Relaxed structures: RaAlInTe4

A uniaxial stress strained RaAlInTe4 along [100]. Positive strain is tensile. Indices refer to the conventional cell of the ordered crystal (I222). On the tetragonal axes of the simpler crystal in which In and Al aren't told apart, [100] is of the type <001>. The atoms and the rest of the lattice relaxed, so that the only stress is the imposed one.

RaAlInTe4 (I222), relaxed in HSE06:
{"group": "I222", "cell": {"a": 6.956, "b": 8.75, "c": 8.886}, "sites": [["Al", "2c", 0, 0, 0.5], ["In", "2d", 0, 0.5, 0], ["Ra", "2a", 0, 0, 0], ["Te", "8k", 0.2319, 0.1708, 0.6644]]}

RaAlInTe4 (I222), relaxed in PBEsol:
{"group": "I222", "cell": {"a": 6.874, "b": 8.544, "c": 8.708}, "sites": [["Al", "2c", 0, 0, 0.5], ["In", "2d", 0, 0.5, 0], ["Ra", "2a", 0, 0, 0], ["Te", "8k", 0.2317, 0.177, 0.6694]]}

RaAlInTe4 (I222), relaxed in r2SCAN:
{"group": "I222", "cell": {"a": 6.981, "b": 8.761, "c": 8.907}, "sites": [["Al", "2c", 0, 0, 0.5], ["In", "2d", 0, 0.5, 0], ["Ra", "2a", 0, 0, 0], ["Te", "8k", 0.2316, 0.1712, 0.6644]]}

RaAlInTe4 (I222), relaxed in r2SCAN+rVV10:
{"group": "I222", "cell": {"a": 6.941, "b": 8.639, "c": 8.806}, "sites": [["Al", "2c", 0, 0, 0.5], ["In", "2d", 0, 0.5, 0], ["Ra", "2a", 0, 0, 0], ["Te", "8k", 0.2316, 0.1739, 0.6664]]}

RaAlInTe4 (I222), -2.4% uniaxial strain along [100], relaxed in HSE06:
{"group": "I222", "cell": {"a": 6.79, "b": 8.797, "c": 8.956}, "sites": [["Al", "2c", 0, 0, 0.5], ["In", "2d", 0, 0.5, 0], ["Ra", "2a", 0, 0, 0], ["Te", "8k", 0.2316, 0.1715, 0.6654]]}

RaAlInTe4 (I222), -2.4% uniaxial strain along [100], relaxed in PBEsol:
{"group": "I222", "cell": {"a": 6.709, "b": 8.597, "c": 8.78}, "sites": [["Al", "2c", 0, 0, 0.5], ["In", "2d", 0, 0.5, 0], ["Ra", "2a", 0, 0, 0], ["Te", "8k", 0.2313, 0.1776, 0.6703]]}

RaAlInTe4 (I222), -2.4% uniaxial strain along [100], relaxed in r2SCAN:
{"group": "I222", "cell": {"a": 6.813, "b": 8.814, "c": 8.98}, "sites": [["Al", "2c", 0, 0, 0.5], ["In", "2d", 0, 0.5, 0], ["Ra", "2a", 0, 0, 0], ["Te", "8k", 0.2313, 0.1717, 0.6652]]}

RaAlInTe4 (I222), -2.4% uniaxial strain along [100], relaxed in r2SCAN+rVV10:
{"group": "I222", "cell": {"a": 6.775, "b": 8.699, "c": 8.875}, "sites": [["Al", "2c", 0, 0, 0.5], ["In", "2d", 0, 0.5, 0], ["Ra", "2a", 0, 0, 0], ["Te", "8k", 0.2311, 0.1745, 0.6671]]}

RaAlInTe4 (I222), -1.2% uniaxial strain along [100], relaxed in HSE06:
{"group": "I222", "cell": {"a": 6.874, "b": 8.774, "c": 8.918}, "sites": [["Al", "2c", 0, 0, 0.5], ["In", "2d", 0, 0.5, 0], ["Ra", "2a", 0, 0, 0], ["Te", "8k", 0.2316, 0.1712, 0.6649]]}

RaAlInTe4 (I222), -1.2% uniaxial strain along [100], relaxed in PBEsol:
{"group": "I222", "cell": {"a": 6.792, "b": 8.57, "c": 8.742}, "sites": [["Al", "2c", 0, 0, 0.5], ["In", "2d", 0, 0.5, 0], ["Ra", "2a", 0, 0, 0], ["Te", "8k", 0.2315, 0.1773, 0.6699]]}

RaAlInTe4 (I222), -1.2% uniaxial strain along [100], relaxed in r2SCAN:
{"group": "I222", "cell": {"a": 6.897, "b": 8.787, "c": 8.944}, "sites": [["Al", "2c", 0, 0, 0.5], ["In", "2d", 0, 0.5, 0], ["Ra", "2a", 0, 0, 0], ["Te", "8k", 0.2316, 0.1714, 0.6648]]}

RaAlInTe4 (I222), -1.2% uniaxial strain along [100], relaxed in r2SCAN+rVV10:
{"group": "I222", "cell": {"a": 6.858, "b": 8.668, "c": 8.839}, "sites": [["Al", "2c", 0, 0, 0.5], ["In", "2d", 0, 0.5, 0], ["Ra", "2a", 0, 0, 0], ["Te", "8k", 0.2315, 0.1742, 0.6668]]}

RaAlInTe4 (I222), +1.2% uniaxial strain along [100], relaxed in HSE06:
{"group": "I222", "cell": {"a": 7.041, "b": 8.728, "c": 8.852}, "sites": [["Al", "2c", 0, 0, 0.5], ["In", "2d", 0, 0.5, 0], ["Ra", "2a", 0, 0, 0], ["Te", "8k", 0.2321, 0.1703, 0.6639]]}

RaAlInTe4 (I222), +1.2% uniaxial strain along [100], relaxed in PBEsol:
{"group": "I222", "cell": {"a": 6.957, "b": 8.519, "c": 8.676}, "sites": [["Al", "2c", 0, 0, 0.5], ["In", "2d", 0, 0.5, 0], ["Ra", "2a", 0, 0, 0], ["Te", "8k", 0.2319, 0.1766, 0.6689]]}

RaAlInTe4 (I222), +1.2% uniaxial strain along [100], relaxed in r2SCAN:
{"group": "I222", "cell": {"a": 7.065, "b": 8.736, "c": 8.874}, "sites": [["Al", "2c", 0, 0, 0.5], ["In", "2d", 0, 0.5, 0], ["Ra", "2a", 0, 0, 0], ["Te", "8k", 0.2319, 0.1708, 0.6639]]}

RaAlInTe4 (I222), +1.2% uniaxial strain along [100], relaxed in r2SCAN+rVV10:
{"group": "I222", "cell": {"a": 7.025, "b": 8.615, "c": 8.771}, "sites": [["Al", "2c", 0, 0, 0.5], ["In", "2d", 0, 0.5, 0], ["Ra", "2a", 0, 0, 0], ["Te", "8k", 0.2319, 0.1736, 0.666]]}

RaAlInTe4 (I222), +2.4% uniaxial strain along [100], relaxed in HSE06:
{"group": "I222", "cell": {"a": 7.124, "b": 8.707, "c": 8.822}, "sites": [["Al", "2c", 0, 0, 0.5], ["In", "2d", 0, 0.5, 0], ["Ra", "2a", 0, 0, 0], ["Te", "8k", 0.2323, 0.1699, 0.6634]]}

RaAlInTe4 (I222), +2.4% uniaxial strain along [100], relaxed in PBEsol:
{"group": "I222", "cell": {"a": 7.039, "b": 8.497, "c": 8.643}, "sites": [["Al", "2c", 0, 0, 0.5], ["In", "2d", 0, 0.5, 0], ["Ra", "2a", 0, 0, 0], ["Te", "8k", 0.2322, 0.1762, 0.6684]]}

RaAlInTe4 (I222), +2.4% uniaxial strain along [100], relaxed in r2SCAN:
{"group": "I222", "cell": {"a": 7.148, "b": 8.717, "c": 8.842}, "sites": [["Al", "2c", 0, 0, 0.5], ["In", "2d", 0, 0.5, 0], ["Ra", "2a", 0, 0, 0], ["Te", "8k", 0.232, 0.1705, 0.6633]]}

RaAlInTe4 (I222), +2.4% uniaxial strain along [100], relaxed in r2SCAN+rVV10:
{"group": "I222", "cell": {"a": 7.108, "b": 8.59, "c": 8.74}, "sites": [["Al", "2c", 0, 0, 0.5], ["In", "2d", 0, 0.5, 0], ["Ra", "2a", 0, 0, 0], ["Te", "8k", 0.232, 0.1733, 0.6655]]}

RaAlInTe4 (I222), +2.4% uniaxial strain along [100], other dimensions held, relaxed in HSE06:
{"group": "I222", "cell": {"a": 7.124, "b": 8.751, "c": 8.882}, "sites": [["Al", "2c", 0, 0, 0.5], ["In", "2d", 0, 0.5, 0], ["Ra", "2a", 0, 0, 0], ["Te", "8k", 0.2324, 0.1689, 0.6628]]}

RaAlInTe4 (I222), +2.4% uniaxial strain along [100], other dimensions held, relaxed in PBEsol:
{"group": "I222", "cell": {"a": 7.039, "b": 8.544, "c": 8.708}, "sites": [["Al", "2c", 0, 0, 0.5], ["In", "2d", 0, 0.5, 0], ["Ra", "2a", 0, 0, 0], ["Te", "8k", 0.232, 0.1751, 0.6676]]}

RaAlInTe4 (I222), +2.4% uniaxial strain along [100], other dimensions held, relaxed in r2SCAN:
{"group": "I222", "cell": {"a": 7.148, "b": 8.76, "c": 8.908}, "sites": [["Al", "2c", 0, 0, 0.5], ["In", "2d", 0, 0.5, 0], ["Ra", "2a", 0, 0, 0], ["Te", "8k", 0.2324, 0.1693, 0.6628]]}

RaAlInTe4 (I222), +2.4% uniaxial strain along [100], other dimensions held, relaxed in r2SCAN+rVV10:
{"group": "I222", "cell": {"a": 7.108, "b": 8.641, "c": 8.804}, "sites": [["Al", "2c", 0, 0, 0.5], ["In", "2d", 0, 0.5, 0], ["Ra", "2a", 0, 0, 0], ["Te", "8k", 0.232, 0.1723, 0.6647]]}
